Relaxed structures from a DFT study of a Si dangling bond (backed by two Si and one O) near the interface of HfO2 on Si(001)

They can include metastable forms and reference structures, such as a clean host or a free molecule. Learned potentials proposed many of the starting structures, and made any amorphous part.

A reaction's end (H4Hf39O90Si104), relaxed in r2SCAN:
237
Lattice="10.8885 0 0 0 10.8885 0 -0.3885 -0.5417 31.6355" pbc="T T T"
Si 2.234 7.907 0.131
O 1.417 9.35 0.223
O 1.217 4.149 0.275
Si 7.666 8.378 0.375
Si 0.2 10.439 0.401
Si 5.437 10.75 0.443
Si 2.422 3.062 0.533
Si 7.478 3.183 0.727
Si 5.848 4.964 0.72
Si 0.004 5.189 0.669
H 3.648 8.49 0.803
Si 1.243 1.301 1.656
Si 9.357 9.457 1.693
Si 6.598 1.349 1.86
Si 9.329 4.014 1.922
Si 3.999 4.086 1.917
Si 1.184 6.772 1.94
Si 6.723 6.786 1.887
Si 4.047 9.547 1.934
Si 8.056 -0.034 3.115
Si 10.75 2.589 3.14
Si 2.53 -0.023 3.15
Si 2.606 5.44 3.238
Si 10.65 8.122 3.19
Si 5.239 2.643 3.28
Si 8.071 5.454 3.29
Si 5.339 8.108 3.257
Si 9.387 1.29 4.545
Si 1.224 4.008 4.512
Si 1.162 9.49 4.52
Si 6.714 9.506 4.545
Si 3.893 1.274 4.6
Si 6.646 4.049 4.572
Si 3.931 6.785 4.613
Si 9.407 6.783 4.649
Si 5.312 -0.061 5.915
Si 10.724 -0.055 5.927
Si 2.549 2.668 5.931
Si 8.026 2.673 5.903
Si 5.287 5.401 5.95
Si 10.783 5.378 5.919
Si 2.54 8.149 5.915
Si 8.022 8.146 5.954
Si 1.187 1.317 7.285
Si 6.659 1.316 7.285
Si 3.92 4.03 7.303
Si 9.39 4.036 7.263
Si 1.222 6.755 7.302
Si 6.651 6.781 7.289
Si 3.929 9.483 7.271
Si 9.377 9.487 7.321
Si 2.571 -0.037 8.617
Si 10.731 2.686 8.643
Si 8.032 5.412 8.61
Si 5.271 8.12 8.643
Si 8.006 -0.042 8.672
Si 5.294 2.672 8.655
Si 2.575 5.398 8.679
Si 10.734 8.112 8.664
Si 3.903 1.309 10.006
Si 9.378 1.338 10.011
Si 1.194 4.031 10.033
Si 6.675 4.069 9.973
Si 9.369 6.741 10.021
Si 3.949 6.76 10.035
Si 1.232 9.489 9.988
Si 6.615 9.477 10.02
Si -0.116 -0.021 11.336
Si 8.032 2.737 11.344
Si 5.24 -0.049 11.38
Si 2.557 2.663 11.393
Si 5.32 5.384 11.377
Si 10.735 5.396 11.404
Si 2.578 8.136 11.365
Si 7.959 8.075 11.359
Si 6.593 1.417 12.627
Si 9.366 9.483 12.585
Si 3.949 4.022 12.725
Si 1.252 6.76 12.726
Si 1.206 1.312 12.793
Si 9.376 4.048 12.794
Si 6.636 6.717 12.807
Si 3.894 9.473 12.79
Si 7.997 0.033 13.808
Si 10.699 8.139 13.959
Si 5.282 2.686 14.135
Si 2.656 5.403 14.096
Si 5.23 8.073 14.143
Si 2.553 -0.042 14.194
Si -0.116 2.715 14.169
Si 8.006 5.359 14.207
Si 6.69 9.585 15.154
Si 9.247 1.31 15.301
Si 9.475 6.759 15.413
Si 1.127 9.411 15.433
Si 1.318 4.084 15.518
Si 3.97 1.296 15.568
Si 6.603 4.015 15.611
Si 3.93 6.715 15.64
Si 8.119 8.335 16.438
Si 10.332 10.594 16.561
Si 0.343 5.859 16.72
Si 1.99 7.61 16.662
Si 5.559 -0.022 16.752
Si 7.691 2.284 16.789
Si 2.916 2.956 16.894
Si 5.147 5.197 17.108
O 9.185 9.478 17.203
O 6.646 1.097 17.331
O 6.983 7.644 17.334
O 4.034 4.013 17.573
O 10.584 0.428 18.021
H 8.394 2.827 17.978
O 5.004 9.887 17.965
H 2.171 8.041 18.066
O -0.017 5.415 18.231
O 2.348 2.322 18.291
O 5.731 5.756 18.535
Hf 5.966 8.003 19.032
Hf 9.219 10.238 19.307
O 7.704 8.994 19.406
Hf 0.985 1.404 19.464
O 1.663 10.299 19.542
O 3.9 7.893 19.578
Hf 3.667 10.004 19.706
O 10.564 2.845 19.784
O 8.571 6.159 19.848
O 8.076 0.906 19.881
O 4.321 1.067 19.93
O 5.963 3.021 20.031
Hf 10.105 4.866 19.973
Hf 3.93 3.175 20.206
O 10.102 8.752 20.305
Hf 6.818 4.963 20.445
O 2.469 4.564 20.485
O 5.476 9.732 20.626
O 8.494 3.785 20.658
O 6.507 7.135 20.745
O 10.476 0.385 20.783
Hf 6.239 0.899 20.773
O 2.076 1.975 21.071
O 4.803 5.068 21.052
Hf 3.325 6.625 21.138
Hf 8.371 7.858 21.172
Hf 9.199 2.017 21.382
O 0.337 5.29 21.548
Hf 0.848 9.59 21.478
O 1.51 7.657 21.579
O 2.941 10.079 21.636
O 7.608 9.917 21.887
O 7.298 1.952 22.18
O 4.035 2.892 22.242
Hf 1.655 3.823 22.289
O 4.411 7.677 22.329
O 9.128 6.364 22.419
O 6.889 4.959 22.494
O 5.232 0.483 22.644
O -0.233 2.839 22.558
Hf 3.187 0.881 22.743
Hf 5.685 9.125 22.754
O 3.024 5.448 22.938
O 10.174 8.753 22.854
Hf 0.152 6.779 23.004
Hf 5.006 4.545 23.224
O 7.404 7.98 23.245
O 1.064 -0.232 23.264
O 9.214 0.785 23.394
O 2.03 2.273 23.685
Hf 8.61 9.772 23.715
Hf 7.824 6.025 24.018
Hf 0.198 1.497 24.09
Hf 6.77 1.505 24.09
O 0.855 5.059 24.066
O 1.631 7.747 24.345
O 5.985 3.268 24.401
O 6.657 10.371 24.438
O 3.293 -0.236 24.493
O 5.712 6.011 24.515
O 9.924 6.674 24.841
O 4.952 8.603 24.756
Hf 2.61 6.012 24.962
O 3.655 4.256 25.1
O 8.539 4.438 25.21
Hf 1.647 9.595 25.26
O 0.241 2.879 25.541
O 5.115 1.358 25.591
O 8.85 9.631 25.703
O 0.712 0.416 25.796
O 7.986 1.532 25.757
Hf 10.51 4.823 25.774
O 7.637 7.058 25.844
Hf 4.78 10.293 25.89
Hf 5.661 7.271 26.103
Hf 4.369 3.009 26.419
O 3.65 6.847 26.511
O 1.4 5.685 26.553
Hf 9.395 7.782 26.572
O 0.333 8.728 26.724
Hf 7.787 3.305 26.837
O 3.046 9.505 26.784
O 5.93 4.207 26.893
O 6.218 9.214 27.051
Hf 7.997 -0.118 27.303
O 2.491 2.71 27.348
Hf 0.465 1.844 27.361
O 9.762 3.395 27.354
O 9.873 6.005 27.515
O 4.488 0.345 27.942
O 9.804 0.517 27.867
O 7.091 1.719 28.011
O 6.101 6.751 28.12
Hf 2.328 6.672 28.152
O 8.88 8.914 28.211
O 1.425 0.243 28.546
O 7.818 4.338 28.744
O 3.664 5.289 28.696
Hf -0.081 9.74 28.666
O 4.726 2.965 28.757
Hf 3.113 9.95 28.788
Hf 5.847 4.903 28.88
Hf 10.06 4.628 29.027
O 1.625 8.488 28.99
O 0.506 2.973 29.105
O 6.936 -0.423 29.185
Hf 2.483 3.624 29.163
O 1.169 5.356 29.155
Hf 6.369 8.499 29.182
Hf 5.634 1.186 29.279
O 4.386 8.491 29.264
O 7.5 7.358 30.481
O 10.235 10.175 30.52
O 4.48 0.015 30.686
O 2.78 2.413 30.728
O 5.38 4.856 30.8
H 7.29 2.284 30.886
O 9.792 5.122 30.932
O 6.125 9.029 31.581

A reaction's end (H4Hf39O90Si104), relaxed in r2SCAN:
237
Lattice="10.8885 0 0 0 10.8885 0 -0.3885 -0.5417 31.6355" pbc="T T T"
O 1.336 9.345 0.156
O 1.197 4.144 0.27
Si 7.643 8.378 0.378
Si 0.166 10.475 0.397
Si 5.366 10.709 0.425
Si 2.411 3.069 0.536
Si 10.874 5.185 0.647
Si 7.452 3.174 0.729
Si 5.834 4.969 0.717
Si 2.399 8.215 0.682
Si 1.241 1.309 1.672
Si 9.331 9.472 1.689
Si 6.542 1.333 1.838
Si 9.309 4.021 1.92
Si 3.981 4.101 1.922
Si 6.701 6.79 1.89
Si 3.934 9.496 1.874
Si 1.146 6.742 1.964
Si 8.019 -0.024 3.106
Si 10.732 2.598 3.14
Si 2.557 0.011 3.17
Si 5.288 8.12 3.223
Si 10.634 8.147 3.196
Si 5.224 2.654 3.278
Si 2.592 5.438 3.267
Si 8.057 5.466 3.29
Si 9.361 1.298 4.537
Si 1.197 4.011 4.526
Si 1.162 9.518 4.516
Si 6.672 9.511 4.523
Si 3.88 1.311 4.623
Si 6.634 4.059 4.57
Si 3.917 6.8 4.619
Si 9.388 6.799 4.65
Si 5.296 -0.046 5.915
Si 10.705 -0.042 5.921
Si 2.531 2.69 5.949
Si 8.011 2.684 5.902
Si 5.275 5.412 5.949
Si 10.764 5.394 5.925
Si 2.524 8.164 5.917
Si 7.993 8.164 5.941
Si 1.168 1.327 7.286
Si 6.646 1.326 7.285
Si 9.373 4.047 7.264
Si 3.906 4.05 7.31
Si 1.208 6.769 7.303
Si 6.638 6.791 7.287
Si 3.915 9.497 7.271
Si 9.357 9.5 7.313
Si 2.555 -0.027 8.617
Si 10.716 2.698 8.645
Si 8.018 5.424 8.61
Si 5.259 8.131 8.641
Si 7.994 -0.03 8.673
Si 5.281 2.683 8.655
Si 2.562 5.416 8.684
Si 10.716 8.125 8.66
Si 3.89 1.319 10.006
Si 9.367 1.348 10.013
Si 1.183 4.042 10.033
Si 6.663 4.079 9.974
Si 3.939 6.774 10.037
Si 9.357 6.752 10.021
Si 1.217 9.498 9.986
Si 6.604 9.487 10.019
Si -0.126 -0.011 11.337
Si 8.021 2.747 11.345
Si 5.229 -0.039 11.379
Si 2.547 2.674 11.394
Si 5.31 5.394 11.377
Si 10.724 5.407 11.404
Si 2.566 8.149 11.366
Si 7.948 8.085 11.359
Si 6.584 1.425 12.626
Si 9.357 9.492 12.585
Si 3.94 4.03 12.726
Si 1.244 6.768 12.726
Si 1.197 1.321 12.794
Si 9.368 4.057 12.794
Si 6.627 6.726 12.807
Si 3.885 9.483 12.79
Si 7.99 0.042 13.809
Si 10.691 8.146 13.959
Si 5.274 2.693 14.135
Si 2.649 5.412 14.096
Si 5.222 8.081 14.143
Si 2.546 -0.033 14.194
Si -0.123 2.724 14.17
Si 7.999 5.367 14.207
Si 6.686 9.591 15.153
Si 9.242 1.317 15.303
Si 9.472 6.764 15.413
Si 1.122 9.417 15.432
Si 1.315 4.09 15.518
Si 3.966 1.301 15.568
Si 6.598 4.02 15.61
Si 3.925 6.722 15.642
Si 8.115 8.34 16.435
Si 10.329 10.599 16.559
Si 0.341 5.864 16.72
Si 1.986 7.617 16.663
Si 5.556 -0.018 16.752
Si 7.686 2.29 16.791
Si 2.914 2.96 16.894
Si 5.146 5.202 17.108
O 9.181 9.484 17.201
O 6.64 1.103 17.331
O 6.98 7.648 17.329
O 4.033 4.016 17.574
O 10.587 0.427 18.021
H 8.386 2.834 17.98
O 5.004 9.888 17.963
H 2.166 8.048 18.067
O -0.014 5.415 18.231
O 2.351 2.322 18.291
O 5.735 5.756 18.535
Hf 5.973 8 19.034
Hf 9.225 10.232 19.308
O 7.714 8.984 19.404
Hf 0.992 1.398 19.463
O 1.67 10.295 19.54
O 3.907 7.889 19.577
Hf 3.674 10 19.704
O 10.571 2.84 19.785
O 8.575 6.152 19.845
O 8.082 0.901 19.881
O 4.327 1.062 19.929
O 5.972 3.015 20.029
Hf 10.112 4.86 19.972
Hf 3.938 3.17 20.202
O 10.112 8.745 20.302
Hf 6.827 4.958 20.443
O 2.478 4.559 20.483
O 5.487 9.728 20.621
O 8.501 3.778 20.657
O 6.515 7.13 20.746
O 10.483 0.379 20.784
Hf 6.244 0.898 20.771
O 2.084 1.97 21.07
O 4.813 5.062 21.051
Hf 3.335 6.619 21.136
Hf 8.382 7.852 21.171
Hf 9.207 2.011 21.382
O 0.347 5.282 21.545
Hf 0.857 9.583 21.477
O 1.52 7.649 21.577
O 2.95 10.072 21.634
O 7.625 9.903 21.884
O 7.307 1.944 22.182
O 4.045 2.884 22.238
Hf 1.663 3.813 22.285
O 4.419 7.671 22.328
O 9.139 6.354 22.415
O 6.9 4.948 22.492
O 5.243 0.473 22.643
O -0.225 2.83 22.559
Hf 3.198 0.872 22.744
Hf 5.699 9.117 22.751
O 3.035 5.439 22.932
O 10.185 8.743 22.85
Hf 0.162 6.771 23
Hf 5.018 4.533 23.221
O 7.417 7.969 23.244
O 1.074 -0.24 23.262
O 9.222 0.777 23.398
O 2.04 2.264 23.683
Hf 8.622 9.763 23.716
Hf 7.838 6.015 24.016
Hf 0.21 1.486 24.09
Hf 6.788 1.494 24.094
O 0.866 5.048 24.061
O 1.64 7.737 24.345
O 5.99 3.254 24.4
O 6.676 10.361 24.431
O 3.305 -0.245 24.493
O 5.73 5.999 24.512
O 9.938 6.664 24.839
O 4.97 8.596 24.753
Hf 2.621 5.999 24.95
O 3.668 4.247 25.091
O 8.55 4.426 25.213
Hf 1.663 9.584 25.267
O 0.254 2.867 25.542
O 5.134 1.343 25.594
O 8.868 9.623 25.706
O 0.73 0.407 25.797
O 8 1.52 25.765
Hf 10.52 4.811 25.769
O 7.656 7.051 25.841
Hf 4.79 10.281 25.894
Hf 5.679 7.262 26.096
Hf 4.387 3.001 26.408
O 1.416 5.667 26.548
O 3.666 6.838 26.49
Hf 9.414 7.778 26.572
O 0.355 8.715 26.732
Hf 7.804 3.294 26.848
O 3.06 9.494 26.787
O 5.945 4.194 26.895
O 6.236 9.205 27.05
Hf 8.016 -0.128 27.311
O 2.514 2.7 27.344
Hf 0.486 1.833 27.363
O 9.78 3.388 27.359
O 9.898 5.999 27.512
O 4.502 0.33 27.941
O 9.826 0.502 27.866
O 7.103 1.706 28.019
Hf 2.341 6.675 28.12
O 6.125 6.738 28.111
O 8.903 8.904 28.217
O 1.441 0.227 28.552
O 7.832 4.33 28.743
O 3.682 5.295 28.68
Hf -0.063 9.727 28.69
O 4.74 2.957 28.766
Hf 3.131 9.936 28.808
Hf 5.864 4.895 28.881
Hf 10.096 4.632 29.021
O 1.648 8.469 29.001
O 0.537 2.982 29.094
O 6.943 -0.439 29.191
Hf 2.513 3.626 29.157
O 1.207 5.375 29.184
O 4.388 8.448 29.244
Hf 6.371 8.484 29.177
Hf 5.643 1.171 29.279
O 7.494 7.355 30.487
O 10.215 10.242 30.517
O 4.434 -0.029 30.648
O 2.786 2.429 30.738
O 5.367 4.866 30.798
H 7.273 2.294 30.884
O 9.775 5.12 30.916
H 2.663 6.994 31.163
O 6.094 9.018 31.577

A reaction's end (H4Hf39O90Si104), relaxed in r2SCAN:
237
Lattice="10.8885 0 0 0 10.8885 0 -0.3885 -0.5417 31.6355" pbc="T T T"
Si 2.635 8.304 0.133
O 1.273 9.24 0.227
O 1.174 4.103 0.281
Si 7.614 8.353 0.36
Si 0.168 10.438 0.4
Si 5.321 10.671 0.426
Si 2.401 3.038 0.532
Si 7.408 3.134 0.719
Si 5.815 4.949 0.715
Si 10.822 5.101 0.668
H 1.983 6.936 0.772
Si 1.242 1.272 1.672
Si 9.302 9.467 1.661
Si 6.509 1.295 1.826
Si 3.869 9.428 1.843
Si 9.262 3.947 1.921
Si 3.965 4.074 1.92
Si 6.694 6.763 1.884
Si 1.068 6.616 2.053
Si 7.998 -0.047 3.097
Si 10.724 2.556 3.137
Si 2.563 -0.021 3.159
Si 5.266 8.098 3.193
Si 10.634 8.172 3.167
Si 5.215 2.631 3.275
Si 2.594 5.384 3.305
Si 8.053 5.439 3.28
Si 9.348 1.267 4.534
Si 1.184 3.963 4.54
Si 1.166 9.508 4.513
Si 6.654 9.478 4.506
Si 3.876 1.281 4.617
Si 6.628 4.037 4.565
Si 3.919 6.782 4.617
Si 9.406 6.777 4.62
Si 5.295 -0.072 5.908
Si 10.697 -0.067 5.919
Si 8.005 2.661 5.897
Si 5.272 5.39 5.947
Si 10.762 5.372 5.92
Si 2.52 8.143 5.912
Si 7.996 8.137 5.918
Si 2.53 2.653 5.955
Si 1.162 1.299 7.289
Si 6.641 1.303 7.28
Si 3.901 4.028 7.307
Si 9.367 4.028 7.259
Si 1.206 6.748 7.3
Si 6.643 6.77 7.277
Si 3.911 9.477 7.266
Si 9.35 9.472 7.305
Si 2.552 -0.05 8.618
Si 10.714 2.68 8.641
Si 8.016 5.404 8.608
Si 5.262 8.112 8.632
Si 7.992 -0.051 8.667
Si 5.279 2.662 8.651
Si 2.561 5.397 8.682
Si 10.712 8.104 8.655
Si 3.887 1.301 10.003
Si 9.364 1.33 10.008
Si 1.18 4.024 10.031
Si 6.66 4.061 9.97
Si 9.355 6.734 10.018
Si 3.94 6.757 10.031
Si 1.213 9.477 9.985
Si 6.602 9.47 10.014
Si -0.128 -0.026 11.334
Si 8.02 2.732 11.341
Si 5.229 -0.054 11.376
Si 2.546 2.658 11.391
Si 5.309 5.379 11.374
Si 10.724 5.392 11.402
Si 2.567 8.132 11.362
Si 7.947 8.07 11.355
Si 6.583 1.412 12.624
Si 9.355 9.478 12.583
Si 3.938 4.017 12.723
Si 1.243 6.755 12.723
Si 1.196 1.307 12.791
Si 9.367 4.043 12.792
Si 6.626 6.713 12.804
Si 3.884 9.47 12.788
Si 7.99 0.031 13.807
Si 10.692 8.136 13.957
Si 5.275 2.683 14.132
Si 2.649 5.401 14.095
Si 5.223 8.071 14.141
Si 2.546 -0.044 14.193
Si -0.122 2.712 14.167
Si 8 5.357 14.205
Si 6.685 9.583 15.154
Si 9.243 1.308 15.3
Si 9.47 6.757 15.413
Si 1.122 9.409 15.432
Si 1.313 4.082 15.517
Si 3.965 1.295 15.566
Si 6.597 4.014 15.609
Si 3.925 6.713 15.639
Si 8.118 8.336 16.439
Si 10.33 10.595 16.563
Si 0.34 5.857 16.72
Si 1.986 7.609 16.661
Si 5.557 -0.021 16.75
Si 7.688 2.284 16.787
Si 2.914 2.957 16.892
Si 5.146 5.199 17.108
O 9.183 9.48 17.204
O 6.643 1.099 17.329
O 6.983 7.646 17.335
O 4.033 4.013 17.572
O 10.587 0.428 18.022
H 8.391 2.829 17.974
O 5.005 9.89 17.965
H 2.169 8.036 18.067
O -0.015 5.416 18.233
O 2.346 2.323 18.286
O 5.731 5.757 18.535
Hf 5.972 8.009 19.035
Hf 9.223 10.241 19.312
O 7.712 8.994 19.407
Hf 0.991 1.408 19.466
O 1.67 10.304 19.544
O 3.907 7.901 19.581
Hf 3.676 10.012 19.709
O 10.57 2.85 19.785
O 8.084 0.913 19.883
O 4.328 1.075 19.93
O 8.58 6.162 19.853
O 5.972 3.026 20.035
Hf 10.116 4.87 19.98
Hf 3.938 3.184 20.208
O 10.11 8.757 20.312
Hf 6.829 4.968 20.448
O 2.48 4.575 20.487
O 5.488 9.741 20.625
O 8.504 3.79 20.663
O 6.516 7.138 20.745
O 10.483 0.39 20.787
Hf 6.246 0.912 20.775
O 2.085 1.986 21.07
O 4.814 5.075 21.056
Hf 3.337 6.633 21.143
Hf 8.38 7.862 21.176
Hf 9.209 2.023 21.387
Hf 0.858 9.598 21.483
O 0.351 5.297 21.553
O 1.522 7.665 21.582
O 2.951 10.087 21.638
O 7.628 9.918 21.886
O 7.309 1.958 22.186
O 4.043 2.903 22.242
Hf 1.669 3.832 22.293
O 4.425 7.686 22.331
O 9.146 6.372 22.425
O 6.904 4.965 22.498
O 5.243 0.491 22.644
O -0.222 2.848 22.559
Hf 3.198 0.889 22.745
Hf 5.701 9.135 22.754
O 3.036 5.459 22.942
O 10.194 8.762 22.864
Hf 0.17 6.789 23.009
Hf 5.017 4.555 23.226
O 7.419 7.984 23.244
O 1.077 -0.216 23.264
O 9.224 0.795 23.403
O 2.043 2.283 23.688
Hf 8.624 9.779 23.719
Hf 7.845 6.029 24.024
Hf 0.21 1.51 24.094
Hf 6.789 1.512 24.099
O 0.872 5.069 24.075
O 1.648 7.757 24.349
O 5.984 3.27 24.403
O 6.676 10.379 24.431
O 3.308 -0.227 24.489
O 5.737 6.015 24.519
O 9.946 6.684 24.849
O 4.972 8.613 24.753
Hf 2.624 6.024 24.974
O 3.675 4.273 25.102
O 8.559 4.447 25.229
Hf 1.659 9.608 25.262
O 0.256 2.894 25.544
O 5.135 1.358 25.595
O 8.863 9.645 25.71
O 0.731 0.434 25.798
O 7.999 1.54 25.772
Hf 10.535 4.842 25.786
O 7.662 7.075 25.84
Hf 4.788 10.297 25.893
Hf 5.685 7.28 26.097
Hf 4.399 3.02 26.41
O 3.676 6.867 26.506
O 1.429 5.703 26.577
Hf 9.418 7.799 26.578
O 0.35 8.749 26.725
O 3.053 9.527 26.78
Hf 7.822 3.307 26.861
O 5.964 4.199 26.905
O 6.233 9.218 27.053
Hf 8.016 -0.116 27.319
O 2.525 2.723 27.346
Hf 0.494 1.862 27.362
O 9.799 3.421 27.371
O 9.901 6.028 27.528
O 4.514 0.347 27.941
O 9.822 0.54 27.866
O 7.108 1.715 28.035
O 6.139 6.743 28.106
Hf 2.392 6.71 28.171
O 8.909 8.935 28.217
O 1.447 0.264 28.539
O 3.709 5.296 28.677
Hf -0.064 9.762 28.673
O 4.752 2.963 28.775
O 7.847 4.337 28.758
Hf 3.128 9.977 28.799
Hf 5.884 4.902 28.888
Hf 10.119 4.658 29.034
O 1.628 8.521 29.009
O 0.552 3.005 29.101
O 6.935 -0.44 29.202
Hf 2.529 3.641 29.162
O 1.228 5.396 29.196
O 4.344 8.422 29.166
Hf 6.336 8.489 29.172
Hf 5.651 1.179 29.292
O 7.468 7.341 30.466
O 10.257 10.242 30.519
O 4.407 -0.066 30.633
O 2.785 2.425 30.738
O 5.362 4.857 30.801
H 7.251 2.269 30.873
O 9.779 5.111 30.939
O 6.049 8.98 31.558

A reaction's end (H4Hf39O90Si104), relaxed in HSE06:
237
Lattice="10.8885 0 0 0 10.8885 0 -0.3885 -0.5417 31.6355" pbc="T T T"
O 1.34 9.354 0.187
O 1.189 4.139 0.308
Si 7.641 8.394 0.4
Si 0.17 10.482 0.408
Si 5.375 10.723 0.449
Si 2.408 3.073 0.559
Si 5.838 4.971 0.739
Si 10.872 5.188 0.663
Si 2.399 8.226 0.714
Si 7.452 3.183 0.772
Si 1.238 1.315 1.692
Si 9.334 9.483 1.705
Si 6.543 1.34 1.872
Si 9.31 4.033 1.945
Si 3.981 4.106 1.939
Si 6.698 6.8 1.905
Si 3.936 9.511 1.895
Si 1.142 6.747 1.981
Si 8.023 -0.018 3.125
Si 2.554 0.02 3.188
Si 10.731 2.604 3.156
Si 5.286 8.127 3.238
Si 10.63 8.153 3.21
Si 5.219 2.661 3.297
Si 2.591 5.443 3.28
Si 8.053 5.478 3.305
Si 1.196 4.016 4.537
Si 1.16 9.523 4.525
Si 6.672 9.516 4.535
Si 3.876 1.318 4.639
Si 9.36 1.306 4.552
Si 6.631 4.067 4.58
Si 3.915 6.807 4.63
Si 9.385 6.808 4.664
Si 5.294 -0.042 5.922
Si 10.703 -0.038 5.929
Si 8.006 2.689 5.909
Si 10.761 5.399 5.93
Si 2.519 8.169 5.923
Si 2.526 2.697 5.96
Si 5.271 5.417 5.956
Si 7.989 8.17 5.952
Si 1.164 1.33 7.291
Si 6.642 1.331 7.289
Si 3.903 4.055 7.316
Si 9.37 4.051 7.266
Si 1.204 6.773 7.307
Si 6.634 6.795 7.291
Si 3.912 9.5 7.273
Si 9.353 9.505 7.319
Si 2.551 -0.025 8.616
Si 10.71 2.7 8.645
Si 8.014 5.426 8.609
Si 5.253 8.134 8.641
Si 7.989 -0.026 8.674
Si 5.276 2.685 8.655
Si 2.557 5.419 8.685
Si 10.711 8.127 8.66
Si 3.886 1.32 10.002
Si 9.361 1.351 10.01
Si 1.177 4.043 10.028
Si 6.659 4.081 9.969
Si 3.934 6.776 10.034
Si 9.353 6.753 10.017
Si 1.212 9.5 9.982
Si 6.598 9.49 10.014
Si -0.133 -0.01 11.329
Si 8.016 2.75 11.337
Si 7.941 8.085 11.348
Si 5.223 -0.039 11.372
Si 2.539 2.672 11.383
Si 5.304 5.395 11.368
Si 10.718 5.407 11.396
Si 2.56 8.15 11.358
Si 6.579 1.426 12.614
Si 9.349 9.491 12.572
Si 3.933 4.028 12.709
Si 1.238 6.768 12.713
Si 1.191 1.32 12.781
Si 9.362 4.057 12.784
Si 6.622 6.727 12.794
Si 3.878 9.483 12.779
Si 7.982 0.039 13.792
Si 10.683 8.145 13.941
Si 5.266 2.693 14.115
Si 2.641 5.408 14.075
Si 5.215 8.079 14.126
Si 2.537 -0.034 14.179
Si -0.129 2.722 14.154
Si 7.992 5.369 14.191
Si 6.676 9.59 15.137
Si 9.238 1.312 15.283
Si 9.464 6.766 15.395
Si 1.112 9.412 15.411
Si 3.959 1.302 15.544
Si 1.308 4.089 15.496
Si 6.587 4.022 15.585
Si 3.917 6.713 15.614
Si 8.109 8.344 16.419
Si 10.32 10.594 16.547
Si 1.978 7.607 16.63
Si 5.545 -0.015 16.732
Si 0.33 5.859 16.698
Si 7.675 2.289 16.754
Si 2.907 2.959 16.87
Si 5.136 5.2 17.087
O 9.172 9.484 17.187
O 6.63 1.108 17.293
O 6.976 7.663 17.32
O 4.024 4.015 17.54
H 8.373 2.827 17.946
O 10.586 0.414 18.009
H 2.178 8.035 18.032
O 4.996 9.905 17.953
O -0.033 5.411 18.204
O 2.338 2.313 18.255
O 5.724 5.755 18.511
Hf 5.974 8 19.027
Hf 9.225 10.228 19.3
Hf 0.996 1.397 19.447
O 7.719 8.974 19.407
O 1.675 10.3 19.534
O 3.908 7.899 19.572
Hf 3.68 10.006 19.704
O 10.573 2.836 19.779
O 8.081 0.889 19.886
O 4.329 1.068 19.943
O 8.58 6.143 19.856
O 5.97 3.013 20.049
Hf 10.115 4.854 19.956
Hf 3.941 3.174 20.22
O 10.107 8.75 20.306
O 2.485 4.569 20.488
Hf 6.831 4.954 20.452
O 8.507 3.773 20.647
O 5.49 9.733 20.617
O 6.518 7.119 20.729
O 10.488 0.379 20.767
Hf 6.245 0.898 20.78
O 2.089 1.984 21.053
O 4.816 5.062 21.055
Hf 3.339 6.624 21.136
Hf 8.378 7.847 21.167
Hf 9.212 2.008 21.373
O 0.341 5.279 21.538
Hf 0.854 9.583 21.471
O 1.518 7.65 21.575
O 2.943 10.078 21.627
O 7.619 9.892 21.89
O 7.318 1.932 22.192
O 4.037 2.891 22.245
Hf 1.659 3.817 22.282
O 4.423 7.676 22.322
O 9.14 6.361 22.423
O 6.901 4.944 22.498
O 5.24 0.475 22.645
O -0.223 2.824 22.553
Hf 3.192 0.87 22.739
Hf 5.7 9.118 22.755
O 3.037 5.448 22.931
O 10.191 8.744 22.851
Hf 0.16 6.772 22.997
Hf 5.014 4.54 23.225
O 7.416 7.965 23.241
O 1.084 -0.236 23.257
O 9.238 0.764 23.396
O 2.036 2.263 23.671
Hf 8.62 9.758 23.714
Hf 7.842 6.013 24.022
Hf 0.211 1.485 24.085
Hf 6.775 1.493 24.101
O 0.869 5.052 24.059
O 1.636 7.737 24.345
O 5.96 3.244 24.407
O 6.677 10.361 24.424
O 3.312 -0.25 24.489
O 5.742 5.995 24.519
O 9.938 6.655 24.841
O 4.981 8.59 24.759
Hf 2.616 6.004 24.947
O 3.669 4.259 25.085
O 8.553 4.422 25.225
Hf 1.666 9.588 25.261
O 0.254 2.863 25.542
O 5.134 1.333 25.607
O 8.864 9.614 25.704
O 0.74 0.41 25.788
O 7.989 1.517 25.767
Hf 10.522 4.807 25.771
O 7.661 7.048 25.844
Hf 4.793 10.272 25.895
Hf 5.687 7.256 26.105
Hf 4.395 3.007 26.392
O 1.42 5.666 26.547
O 3.667 6.834 26.49
Hf 9.424 7.776 26.569
O 0.353 8.725 26.726
O 3.064 9.496 26.781
Hf 7.816 3.287 26.865
O 5.954 4.175 26.91
O 6.233 9.19 27.053
Hf 8.03 -0.135 27.316
O 2.53 2.697 27.344
Hf 0.5 1.829 27.358
O 9.795 3.391 27.362
O 9.91 5.995 27.514
O 4.517 0.309 27.949
O 9.841 0.497 27.863
O 7.128 1.695 28.035
Hf 2.348 6.658 28.119
O 6.123 6.727 28.123
O 8.92 8.905 28.213
O 1.451 0.218 28.549
O 7.839 4.323 28.746
O 3.692 5.279 28.682
Hf -0.054 9.725 28.691
O 4.75 2.941 28.78
Hf 3.135 9.927 28.796
Hf 5.866 4.878 28.894
Hf 10.112 4.628 29.025
O 1.657 8.457 28.986
O 0.552 2.977 29.087
O 6.954 -0.453 29.185
Hf 2.525 3.613 29.164
O 1.223 5.36 29.185
Hf 6.37 8.477 29.182
Hf 5.657 1.156 29.281
O 4.394 8.454 29.26
O 7.487 7.374 30.511
O 10.236 10.238 30.525
O 4.465 -0.013 30.67
O 2.774 2.438 30.762
O 5.382 4.844 30.814
H 7.279 2.298 30.931
O 9.793 5.109 30.921
H 2.663 7.008 31.196
O 6.099 9.032 31.613
